Relaxed surfaces of La8PtTa6UO32 (P1)

Miller indices refer to the conventional cell with roughly a = 11.3 Å, b = 7.5 Å, c = 7.9 Å, alpha = 90.0°, beta = 90.0°, gamma = 90.0°. A slab's termination, or an adsorbate's site, needn't be the most stable one. Unless it was free, the lattice is the bulk crystal's, which may come from another functional.

A (001) slab (16 La, 64 O, 2 Pt, 12 Ta and 2 U atoms), relaxed in r2SCAN with the first 42 atoms held:
96
Lattice="7.5107 0 0 0.1017 11.3056 0 0 0 29.9323" pbc="T T F"
O 7.099 8.193 12.044
O 4.165 8.333 11.964
Ta 3.793 2.895 12.111
Ta 7.472 2.891 12.119
O 0.471 4.796 12.149
O 3.27 4.788 12.106
La 5.55 6.089 12.078
La 2.037 11.229 12.063
O 1.879 2.349 12.34
O 1.904 7.962 13.629
O 0.517 10.44 13.799
O 3.387 10.518 13.881
La 5.634 0.375 13.995
O 4.101 2.715 14.014
O 7.137 2.67 14.012
La 1.891 5.582 13.995
Pt 3.816 8.53 13.959
Ta 7.525 8.542 13.964
O 4.241 6.549 14.07
O 7.052 6.668 14.21
O 5.695 9.193 14.251
O 1.871 2.074 15.681
O 0.507 4.595 15.819
O 3.239 4.624 15.858
La 5.574 5.687 15.882
O 0.536 8.729 15.883
La 2.059 10.835 15.871
Ta 3.705 2.732 16.018
Ta 7.533 2.724 16.029
O 3.461 8.612 15.955
O 4.218 0.832 16.054
O 7.02 0.818 16.076
O 5.617 3.266 16.264
O 5.647 9.094 17.565
O 7.107 6.454 17.719
O 4.403 6.519 17.793
La 5.565 0.18 17.924
O 0.347 2.942 17.941
O 3.39 2.908 17.938
La 1.878 5.079 17.929
U 0.085 8.375 17.892
Ta 3.792 8.401 17.89
O 7.41 4.231 7.311
O 3.613 4.391 7.586
O 1.85 2.169 7.726
La 5.603 5.457 8.058
O 0.483 8.665 8.149
O 4.022 0.774 8.15
O 7.163 0.78 8.172
O 3.268 8.69 8.218
La 2.034 10.689 8.203
Ta 0.04 2.633 8.296
Ta 3.649 2.65 8.334
O 5.578 2.949 8.662
O 5.612 9.064 9.648
O 7.144 6.286 9.763
La 5.574 0.139 9.895
O 4.339 6.443 9.864
O 0.461 3.135 10.042
U 7.575 8.34 9.993
Ta 3.777 8.391 9.997
O 3.228 3.026 10.093
La 1.936 5.228 10.165
O 0.587 10.314 10.211
O 3.267 10.321 10.224
O 1.981 7.58 10.441
O 5.621 3.559 11.727
O 4.261 1.053 11.803
O 7.001 1.069 11.753
O 1.992 7.554 18.149
O 3.212 10.237 18.121
O 0.511 10.257 18.182
O 5.604 3.576 19.595
O 4.225 0.986 19.777
O 6.971 1.034 19.756
O 4.3 8.168 19.754
O 3.254 4.846 19.998
La 5.462 5.998 19.963
O 7.075 8.014 20
Ta 3.774 2.901 20.071
Ta 7.449 2.959 20.084
O 0.436 4.907 20.114
La 1.982 11.277 20.136
O 1.856 2.392 20.216
O 1.909 8.584 20.915
Pt 3.833 8.919 21.488
La 1.976 6.126 21.644
Ta 7.527 8.842 21.703
La 5.654 0.699 21.807
O 4.184 2.653 21.83
O 7.052 2.655 21.839
O 4.078 6.894 21.809
O 0.442 10.67 21.911
O 5.698 9.361 21.985
O 3.486 10.7 21.963
O 0.383 7.442 22.838

A (001) slab (16 La, 64 O, 2 Pt, 12 Ta and 2 U atoms), relaxed in r2SCAN with the first 44 atoms held:
96
Lattice="7.5107 0 0 0.1017 11.3056 0 0 0 29.9153" pbc="T T F"
O 3.259 4.636 11.906
La 5.593 5.698 11.93
O 0.556 8.741 11.932
La 2.079 10.847 11.92
O 3.481 8.624 12.003
O 4.238 0.843 12.103
O 7.04 0.83 12.125
Ta 0.042 2.736 12.077
Ta 3.724 2.744 12.066
O 5.636 3.278 12.312
O 5.666 9.106 13.614
O 4.422 6.531 13.842
O 7.126 6.466 13.767
U 0.104 8.387 13.94
Ta 3.812 8.413 13.938
La 5.584 0.192 13.973
O 3.41 2.92 13.986
O 0.366 2.954 13.989
La 1.898 5.09 13.977
O 3.255 10.3 14.08
O 2.017 7.589 14.234
O 0.555 10.3 14.168
O 5.626 3.544 15.681
O 4.25 1.004 15.822
O 6.994 1.018 15.792
O 4.165 8.333 15.873
Ta 3.793 2.895 16.02
Ta 7.472 2.891 16.029
O 3.27 4.788 16.015
La 5.55 6.089 15.987
O 7.099 8.193 15.953
La 2.037 11.229 15.973
O 0.471 4.796 16.059
O 1.879 2.349 16.249
O 1.904 7.962 17.539
O 0.517 10.44 17.708
O 3.387 10.518 17.79
La 5.634 0.375 17.905
O 4.101 2.715 17.923
O 7.137 2.67 17.922
La 1.891 5.582 17.905
Pt 3.816 8.53 17.868
Ta 7.525 8.542 17.873
O 4.241 6.549 17.979
O 0.635 1.332 7.442
O 3.34 1.299 7.44
O 4.096 4.652 7.68
La 2.117 10.818 7.934
O 5.711 2.353 8.04
O 7.329 4.732 7.972
O 7.193 8.375 8.042
La 5.586 6.501 8.088
O 4.079 8.549 8.058
Ta 0.055 2.876 8.312
Ta 3.835 2.894 8.271
O 1.964 3.378 8.847
O 1.933 8.01 9.651
Ta 7.534 8.602 9.839
O 0.546 10.534 9.784
La 1.824 5.558 9.896
O 3.437 10.608 9.876
Pt 3.824 8.588 9.978
La 5.662 0.389 10.091
O 7.215 2.475 10.129
O 4.182 2.577 10.128
O 4.188 6.576 10.055
O 7.046 6.705 10.17
O 5.704 9.242 10.318
O 1.895 2.081 11.806
O 0.507 4.605 11.789
O 7.068 6.681 18.175
O 5.69 9.19 18.218
O 1.864 2.026 19.55
O 0.531 4.601 19.746
O 3.225 4.615 19.748
La 5.618 5.67 19.82
O 3.386 8.63 19.816
La 2 10.899 19.805
Ta 3.706 2.715 19.929
O 0.448 8.782 19.899
O 4.241 0.792 19.951
Ta 7.529 2.691 19.985
O 6.974 0.773 20.091
O 5.624 3.255 20.175
O 4.328 6.591 21.544
Ta 3.74 8.395 21.611
La 1.915 4.812 21.694
O 7.341 6.559 21.698
La 5.367 0.145 21.779
O 3.372 2.918 21.765
O 0.444 3.005 21.785
O 3.4 10.348 21.84
U 0.127 8.422 21.956
O 5.539 8.993 22.154
O 0.337 10.275 22.226
O 2.147 7.847 22.534

A (100) slab (8 La, 32 O, 1 Pt, 6 Ta and 1 U atoms), relaxed in r2SCAN with the first 13 atoms held:
48
Lattice="7.5107 0 0 -0.0196 7.8611 0 0 0 26.6806" pbc="T T F"
O 1.915 7.145 11.462
O 6.97 3.171 12.378
O 4.159 3.031 12.497
O 4.321 6.754 12.521
O 7.025 6.68 12.587
La 5.468 1.039 12.96
La 5.492 4.844 13.357
La 1.809 2.957 13.465
La 1.796 6.892 13.962
O 0.389 1.113 14.253
O 3.188 1.069 14.261
O 0.425 4.783 14.449
O 3.157 4.822 14.419
O 3.355 2.972 8.52
La 1.976 4.798 8.516
O 0.536 2.804 8.639
La 2.128 1.094 8.841
O 3.175 6.843 8.781
O 0.522 6.995 8.777
O 5.561 3.353 10.019
O 5.577 6.3 10.146
O 0.526 4.806 10.395
Pt 3.726 2.935 10.544
Ta 7.291 2.955 10.455
O 4.044 0.9 10.589
O 3.276 4.875 10.575
Ta 3.799 6.771 10.639
U 7.481 6.826 10.658
O 6.991 1.018 10.784
O 1.82 2.421 11.043
O 5.537 0.648 15.638
O 5.531 5.303 15.82
Ta 3.617 1.063 16.212
Ta 7.456 1.075 16.178
O 0.205 6.908 16.228
O 3.334 6.901 16.245
O 4.109 2.978 16.289
O 6.953 2.98 16.302
Ta -0.005 4.916 16.322
Ta 3.558 4.909 16.341
O 1.783 1.437 16.559
O 1.778 4.499 16.826
La 5.543 6.908 17.959
O 4.18 0.979 18.074
O 6.906 0.982 18.062
O 4.173 4.954 18.184
O 6.895 4.959 18.188
La 5.551 2.969 18.285

A (1-10) slab (16 La, 64 O, 2 Pt, 12 Ta and 2 U atoms), relaxed in r2SCAN with the first 40 atoms held:
96
Lattice="7.8611 0 0 -0.0017 13.517 0 0 0 28.0108" pbc="T T F"
O 3.002 10.365 11.747
O 6.725 10.479 11.876
O 2.944 1.68 12.042
O 4.886 8.212 12.231
La 4.802 5.585 12.276
Ta 1.05 1.678 12.438
Ta 4.96 1.852 12.409
Ta 6.82 8.571 12.397
La 4.812 11.817 12.394
La 0.994 5.242 12.462
Pt 2.888 8.476 12.477
La 1.007 11.467 12.584
O 0.893 8.831 12.655
O 6.871 1.848 12.806
O 6.96 6.687 12.967
O 2.809 6.578 13.207
O 4.608 3.409 13.598
O 1.266 3.183 13.746
O 4.746 0.553 13.84
O 1.076 0.364 13.909
O 6.643 12.016 14.102
O 3.134 11.807 14.163
O 6.49 9.008 14.327
O 3.175 8.951 14.413
O 4.978 5.735 14.881
O 0.836 5.608 14.99
O 0.966 10.557 15.032
La 6.851 0.9 15.258
O 6.86 3.544 15.332
La 2.917 0.486 15.532
Ta 4.939 3.864 15.494
Ta 1.032 3.776 15.645
Ta 2.884 10.499 15.586
U 6.813 10.677 15.564
La 6.845 7.018 15.656
O 2.935 4.095 15.81
La 2.916 6.893 15.809
O 4.778 2.026 16.141
O 4.802 10.628 16.13
O 1.026 1.905 16.246
O 6.612 4.841 8.003
O 6.603 8.243 7.967
O 3.205 7.862 8.08
O 3.136 4.745 8.233
O 5.006 1.474 8.497
O 0.897 1.429 8.593
O 0.98 6.421 8.938
O 6.888 12.904 8.91
U 6.797 6.542 9.091
Ta 2.914 6.347 9.183
La 6.867 10.139 9.166
O 1.096 11.244 9.162
O 2.968 13.267 9.213
Ta 4.967 13.314 9.249
La 6.863 3.061 9.28
La 2.979 9.704 9.301
Ta 0.994 13.245 9.307
O 4.826 11.295 9.394
La 2.928 2.988 9.598
O 4.829 6.472 9.832
O 7.111 8.212 10.486
O 7.025 5.151 10.623
O 2.552 7.903 10.611
O 2.77 5.018 10.84
O 5.036 3.019 10.864
O 0.793 2.859 10.952
O 5.173 0.228 11.054
O 0.793 13.498 11.157
O 2.525 12.147 16.839
O 6.979 12.541 16.791
O 2.668 9.306 17.043
O 7.066 9.396 16.962
O 4.965 7.389 17.128
O 0.865 7.188 17.222
O 5.181 4.463 17.291
O 0.624 4.231 17.422
O 2.942 5.885 18.214
O 2.928 1.094 18.328
La 4.765 9.475 18.553
La 4.758 2.613 18.699
O 4.834 12.437 18.676
Pt 2.819 12.562 18.727
Ta 6.782 12.633 18.694
La 0.895 2.271 18.801
Ta 1.057 5.821 18.826
Ta 4.961 6.043 18.789
O 6.88 6.011 18.763
La 0.964 9.165 18.812
O 6.622 1.098 18.981
O 0.84 12.942 18.975
O 6.903 10.844 19.276
O 2.775 10.713 19.4
O 4.73 7.625 19.785
O 1.219 4.216 19.87
O 4.733 4.486 19.865
O 1.176 7.307 19.961

A (011) slab (16 La, 64 O, 2 Pt, 12 Ta and 2 U atoms), relaxed in r2SCAN with the first 40 atoms held:
96
Lattice="10.8859 0 0 0.0825 11.3058 0 0 0 25.8045" pbc="T T F"
La 3.734 6.172 10.841
Ta 6.558 8.367 10.876
Ta 1.093 8.521 10.853
La 9.187 10.881 10.863
O 9.32 2.062 11.027
O 3.835 3.671 11.089
O 6.225 6.46 11.252
O 0.767 10.419 11.262
O 2.864 0.956 11.858
O 8.157 8.581 11.945
O 8.354 4.582 11.994
O 2.697 8.336 11.953
La 10.585 5.56 12.09
Ta 7.847 2.707 12.154
Ta 2.379 2.842 12.175
La 5.073 0.022 12.282
O 7.379 0.808 12.39
O 10.834 7.979 12.401
O 5.391 8.902 12.417
O 1.889 4.722 12.561
O 4.257 6.458 13.244
O 0.861 2.144 13.285
O 6.299 3.282 13.29
O 9.73 10.422 13.3
La 6.575 5.66 13.549
La 1.186 11.056 13.532
Ta 3.901 8.349 13.637
Ta 9.339 8.514 13.626
O 3.532 2.91 13.768
O 8.85 6.642 13.818
O 3.444 10.239 13.843
O 8.872 2.508 13.857
O 5.452 0.719 14.519
O 10.85 4.777 14.462
O 2.387 7.694 14.722
O 7.81 9.159 14.724
La 7.808 0.396 14.935
Pt 5.213 2.705 14.895
U 10.635 2.853 14.922
La 2.658 5.148 14.862
O 4.399 9.756 7.218
O 9.804 7.019 7.303
O 8.3 9.79 7.532
O 2.907 6.976 7.714
O 5.945 1.968 7.813
O 0.524 3.476 7.966
La 0.731 5.576 8.04
La 6.236 11.095 7.987
Ta 9.019 8.312 8.324
Ta 3.569 8.555 8.325
O 3.128 2.43 8.528
O 8.687 3.159 8.523
O 5.219 4.75 9.034
O 10.496 0.872 9.179
O 2.144 9.374 9.249
U 4.86 2.769 9.349
O 7.611 7.506 9.272
La 1.836 0.695 9.523
Pt 10.326 2.874 9.483
La 7.655 4.908 9.521
O 4.8 8.159 9.692
O 10.254 8.791 9.669
O 4.762 0.697 9.835
O 10.146 4.948 9.848
O 6.888 10.113 10.132
O 1.378 6.729 10.211
O 6.662 2.948 10.598
O 1.176 2.723 10.672
O 10.551 8.365 15.098
O 5.092 8.491 15.106
O 4.901 4.641 15.433
O 10.345 1.004 15.528
O 7.039 6.451 15.853
O 1.553 10.411 15.859
O 6.875 2.463 16.055
O 1.592 3.247 16.128
La 9.628 6.413 16.228
La 4.221 10.54 16.21
O 4.155 1.874 16.446
Ta 1.493 8.381 16.471
Ta 6.906 8.436 16.483
O 9.433 3.827 16.579
O 1.085 6.496 16.639
O 6.511 10.349 16.653
O 3.122 8.708 17.227
O 8.544 8.181 17.261
Ta 8.049 2.889 17.448
Ta 2.805 2.67 17.453
La 5.539 5.575 17.593
La 0.19 11.2 17.68
O 5.787 7.738 17.838
O 0.371 9.067 17.858
O 8.834 1.331 18.01
O 3.54 4.144 18.227
O 1.96 1.313 18.372
O 7.201 4.084 18.54
